Relaxed structures: Im-3m Na(100) on P63/mmc Cr2AlC(10-10)

6 cells of Na(100) on 3 of Cr2AlC(10-10), with [001] along [1-210]; the film is strained by +1.3% and +0.4% in the plane and −0.7% along its normal. The learned potential PET-MAD placed the film on the substrate, for up to three pairs of terminations. DFT then relaxed up to 6 Å on each side of the interface, with the rest of the substrate held and the rest of the film rigid, and the same atoms of each slab alone.

The interface (Al30C30Cr60Na36), relaxed in r2SCAN+rVV10:
156
Lattice="8.4727 0 0 0 12.6033 0 0 0 38.4" pbc="T T F"
Al 0.001 9.453 6.946
Al 2.826 9.453 6.946
Al 5.65 9.453 6.946
Cr 1.414 7.415 7.836
Cr 4.238 7.415 7.836
Cr 7.062 7.415 7.836
Cr 1.412 11.487 7.839
Cr 4.237 11.487 7.839
Cr 7.061 11.487 7.839
C -0.001 0.086 8.286
C 2.824 0.086 8.286
C 5.648 0.086 8.286
C 0.002 6.215 8.283
C 2.826 6.215 8.283
C 5.65 6.215 8.283
Cr 1.413 1.02 9.234
Cr 4.237 1.02 9.234
Cr 7.062 1.02 9.234
Cr 1.414 5.283 9.235
Cr 4.238 5.283 9.235
Cr 7.063 5.283 9.235
Al 1.413 9.451 9.3
Al 4.237 9.451 9.3
Al 7.062 9.451 9.3
Al 0 3.152 9.898
Al 2.824 3.152 9.898
Al 5.648 3.152 9.898
Cr 0.001 7.343 10.023
Cr 2.825 7.343 10.023
Cr 5.649 7.343 10.023
Cr 0.004 11.563 10.024
Cr 2.828 11.563 10.024
Cr 5.652 11.563 10.024
C 1.414 0.038 10.838
C 4.238 0.038 10.838
C 7.062 0.038 10.838
C 1.413 6.263 10.839
C 4.237 6.263 10.839
C 7.061 6.263 10.839
Cr 0.001 1.098 11.66
Cr 2.825 1.098 11.66
Cr 5.649 1.098 11.66
Cr 0.002 5.206 11.659
Cr 2.826 5.206 11.659
Cr 5.65 5.206 11.659
Al 0 9.45 11.674
Al 2.824 9.45 11.674
Al 5.648 9.45 11.674
Al 1.412 3.148 12.437
Al 4.236 3.148 12.437
Al 7.061 3.148 12.437
Cr 1.413 7.364 12.46
Cr 4.238 7.364 12.46
Cr 7.062 7.364 12.46
Cr 1.415 11.543 12.457
Cr 4.239 11.543 12.457
Cr 7.063 11.543 12.457
C 0 0 13.258
C 2.824 0 13.258
C 5.648 0 13.258
C 0 6.302 13.258
C 2.824 6.302 13.258
C 5.648 6.302 13.258
Cr 1.413 1.065 14.071
Cr 4.238 1.063 14.074
Cr 7.061 1.062 14.075
Cr 1.413 5.241 14.08
Cr 4.236 5.239 14.076
Cr 7.062 5.239 14.075
Al 1.413 9.452 14.136
Al 4.236 9.451 14.135
Al 7.063 9.451 14.135
Al 0.002 3.151 14.862
Al 2.824 3.151 14.863
Al 5.648 3.151 14.86
Cr 0.002 7.382 14.872
Cr 2.824 7.382 14.873
Cr 5.649 7.381 14.871
Cr 0.002 11.522 14.866
Cr 2.825 11.522 14.866
Cr 5.65 11.52 14.866
C 1.413 6.329 15.714
C 4.237 6.324 15.709
C 7.061 6.323 15.707
C 1.415 12.586 15.7
C 4.236 12.578 15.703
C 7.064 12.575 15.705
Cr 0.001 1.064 16.49
Cr 2.828 1.066 16.491
Cr 5.65 1.058 16.487
Cr 0.002 5.236 16.494
Cr 2.824 5.238 16.495
Cr 5.649 5.235 16.493
Al 0.004 9.447 16.711
Al 2.824 9.445 16.712
Al 5.649 9.452 16.694
Al 4.241 3.153 17.248
Al 7.058 3.151 17.242
Al 1.415 3.148 17.258
Cr 1.409 7.301 17.332
Cr 4.249 7.297 17.316
Cr 7.053 7.295 17.31
Cr 1.421 11.606 17.292
Cr 4.224 11.598 17.306
Cr 7.072 11.592 17.31
C 5.651 12.551 18.243
C 2.83 6.329 18.256
C 8.465 6.333 18.265
C 5.653 6.374 18.305
C 0.008 12.54 18.27
C 2.82 12.525 18.299
Cr 1.415 1.108 18.801
Cr 4.236 1.107 18.764
Cr 7.066 1.11 18.76
Cr 1.409 5.187 18.803
Cr 4.259 5.178 18.794
Cr 7.042 5.165 18.788
Al 5.647 3.097 19.647
Al 0.003 3.157 19.639
Al 2.833 3.175 19.653
Na 5.517 10.753 19.987
Na 0.989 10.868 20.057
Na 7.726 7.736 20.223
Na 3.202 7.848 20.172
Na 3.205 0.832 21.565
Na 7.497 1.117 21.704
Na 5.41 5.107 21.921
Na 1.269 4.896 22.023
Na 1.238 8.426 23.219
Na 5.475 8.476 23.164
Na 5.425 11.952 23.742
Na 1.125 11.94 23.78
Na 3.318 2.119 25.183
Na 7.561 6.011 25.235
Na 7.558 2.099 25.284
Na 3.355 6.036 25.262
Na 7.542 10.047 25.717
Na 3.326 10.07 25.699
Na 1.208 3.935 27.585
Na 5.444 3.935 27.585
Na 1.208 8.136 27.585
Na 5.444 8.136 27.585
Na 1.208 12.337 27.585
Na 5.444 12.337 27.585
Na 3.314 1.819 29.652
Na 7.55 1.819 29.652
Na 3.314 6.02 29.652
Na 7.55 6.02 29.652
Na 3.314 10.221 29.652
Na 7.55 10.221 29.652
Na 1.196 3.924 31.727
Na 5.432 3.924 31.727
Na 1.196 8.125 31.727
Na 5.432 8.125 31.727
Na 1.196 12.326 31.727
Na 5.432 12.326 31.727

The strained slab of Im-3m Na(100) alone (Na36), relaxed in r2SCAN+rVV10:
36
Lattice="8.4727 0 0 0 12.6033 0 0 0 24" pbc="T T F"
Na 3.346 1.882 6.717
Na 7.582 1.882 6.717
Na 3.346 6.083 6.717
Na 7.582 6.083 6.717
Na 3.346 10.284 6.717
Na 7.582 10.284 6.717
Na 1.227 3.981 8.901
Na 5.463 3.981 8.901
Na 1.227 8.183 8.901
Na 5.463 8.183 8.901
Na 1.227 12.384 8.901
Na 5.463 12.384 8.901
Na 3.345 1.88 11.012
Na 7.581 1.88 11.012
Na 3.345 6.081 11.012
Na 7.581 6.081 11.012
Na 3.345 10.282 11.012
Na 7.581 10.282 11.012
Na 1.228 3.979 13.045
Na 5.465 3.979 13.045
Na 1.228 8.18 13.045
Na 5.465 8.18 13.045
Na 1.228 12.382 13.045
Na 5.465 12.382 13.045
Na 3.334 1.864 15.112
Na 7.571 1.864 15.112
Na 3.334 6.065 15.112
Na 7.571 6.065 15.112
Na 3.334 10.266 15.112
Na 7.571 10.266 15.112
Na 1.216 3.968 17.187
Na 5.453 3.968 17.187
Na 1.216 8.17 17.187
Na 5.453 8.17 17.187
Na 1.216 12.371 17.187
Na 5.453 12.371 17.187
